Relaxed structures from a DFT study of N on O's site in amorphous In-Ga-Zn oxide (In:Ga:Zn = 3:1:1)

They can include metastable forms and reference structures, such as a clean host or a free molecule. Learned potentials proposed many of the starting structures, and made any amorphous part.

A periodic cell (Ga14In42NO97Zn14, charge -1), relaxed in HSE06:
168
Lattice="12.9995 0 0 0 12.9995 0 0 0 12.9995" pbc="T T T"
O 2.44 2.425 0.11
O 5.018 5.555 0.138
O 12.559 2.309 0.183
In 0.829 4.018 0.336
In 1.714 11.313 0.428
In 9.055 4.617 0.635
O 9.02 12.406 0.623
O 9.819 2.64 0.662
O 8.154 6.731 0.74
O 8.698 9.464 0.701
In 12.757 8.87 0.804
Zn 3.824 1.182 0.886
In 5.583 3.851 1.107
O 3.603 10.404 1.09
O 11.402 10.763 1.089
Ga 5.262 11.28 1.133
Zn 6.957 8.548 1.19
O 2.42 4.838 1.332
O 0.266 6.913 1.373
O 10.964 7.917 1.544
O 1.01 12.986 1.749
Zn 4.899 6.694 1.752
O 3.108 7.727 1.812
O 4.887 12.901 1.82
In 11.442 2.386 1.903
O 7.445 4.108 1.915
O 12.502 4.402 2.041
O 0.901 10.168 2.015
Ga 1.84 6.387 2.082
O 6.537 10.392 2.076
O 4.438 2.506 2.236
Ga 11.633 6.21 2.245
Ga 9.092 12.982 2.33
O 9.978 5.336 2.373
In 10.025 9.696 2.393
O 10.882 0.439 2.56
In 12.363 11.885 2.625
O 6.376 7.491 2.771
O 7.778 1.08 2.939
In 8.297 6.527 2.92
O 4.748 5.148 2.97
In 2.757 9.605 2.996
In 3.09 3.885 3.18
O 9.059 11.389 3.446
In 5.556 1.022 3.518
In 7.914 3.104 3.603
In 1.822 0.468 3.682
O 1.539 2.587 3.727
O 9.191 8.296 3.686
O 1.601 5.609 3.759
O 11.36 2.826 3.903
O 11.835 6.678 4.033
O 11.651 10.292 3.963
In 7.115 10.825 4.012
In 0.059 4.017 4.124
O 2.392 11.414 4.088
O 7.688 5.262 4.504
Zn 5.858 8.162 4.49
O 1.52 8.716 4.496
O 4.289 9.417 4.476
O 3.657 0.799 4.641
O 5.823 12.236 4.626
O 0.084 12.672 4.579
N 6.098 2.791 4.669
In 5.555 4.918 4.887
In 0.585 6.916 5.084
Zn 10.353 11.308 5.066
Ga 10.553 1.911 5.25
In 10.696 8.092 5.161
In 0.665 10.491 5.312
O 8.924 2.688 5.373
O 3.509 4.113 5.429
O 6.952 9.417 5.44
In 3.999 11.649 5.456
O 10.238 0.129 5.833
O 5.129 6.867 5.804
In 3.319 8.407 6.042
O 0.064 4.83 6.065
Zn 8.819 4.94 6.057
In 3.341 2.174 6.189
O 9.897 9.807 6.249
Ga 6.902 2.354 6.285
O 9.428 6.908 6.322
O 11.901 2.188 6.49
O 12.406 8.102 6.47
In 12.81 0.299 6.644
O 2.032 6.906 6.568
Zn 8.231 8.687 6.601
O 2.474 10.289 6.596
O 1.885 0.735 6.738
O 12.436 11.241 6.852
O 7.36 0.73 7.057
O 7.358 3.926 7.237
Ga 11.954 3.923 7.232
In 2.761 5.076 7.2
Ga 9.103 0.257 7.295
O 5.125 2.154 7.322
O 10.18 4.37 7.362
O 4.525 11.881 7.484
O 2.351 3.177 8.034
In 5.664 7.064 7.976
O 4.635 5.305 8.085
O 7.565 7.649 8.122
In 10.923 10.419 8.057
In 0.21 7.253 8.18
O 4.002 8.417 8.178
In 5.611 0.41 8.361
Zn 5.64 3.769 8.445
In 9.659 6.818 8.371
O 9.357 11.808 8.395
In 3.245 10.516 8.515
O 9.6 1.468 8.637
O 12.789 0.628 8.779
In 1.981 1.12 8.776
In 8.784 3.395 8.775
O 1.689 5.92 8.909
O 9.834 8.881 8.944
O 12.449 3.697 8.992
O 11.575 6.511 9.195
O 1.18 8.728 9.298
Zn 11.493 1.875 9.438
O 2.007 12.012 9.389
Zn 2.733 7.541 9.524
O 9.013 5.288 9.616
O 6.82 2.881 9.668
O 4.01 0.978 9.803
In 1.389 4.104 9.89
Zn 0.156 12.076 9.922
O 6.734 12.541 9.852
O 6.739 9.611 10.027
O 11.872 10.695 9.967
Ga 8.555 9.368 10.11
In 8.838 12.835 10.176
O 5.918 6.402 10.452
O 4.198 10.693 10.452
O 1.55 2.039 10.622
In 11.341 4.937 10.609
O 10.437 3.013 10.686
O 3.456 4.36 10.73
Ga 5.961 11.115 10.679
Zn 0.053 9.207 10.753
Zn 3.325 12.373 10.8
In 7.841 5.874 11.177
O 8.374 7.899 11.232
Zn 6.141 8.204 11.213
O 9.002 10.873 11.248
O 10.68 0.251 11.27
In 3.613 2.418 11.312
O 3.371 7.267 11.288
Ga 4.412 5.756 11.43
Ga 6.936 2.548 11.456
O 0.257 4.794 11.523
O 8.242 1.305 11.563
Ga 9.973 1.813 12.043
O 11.564 8.969 12.031
In 11.133 11.274 12.019
O 0.205 12.113 12.02
O 7.556 4.131 12.183
O 10.163 5.736 12.162
O 1.423 9.409 12.386
In 0.967 1.01 12.529
O 5.38 2.376 12.457
O 6.296 11.31 12.517
O 2.885 12.853 12.565
In 9.831 7.767 12.769
In 3.363 8.643 12.817
O 5.44 8.473 12.938
Ga 8.088 11.048 12.971
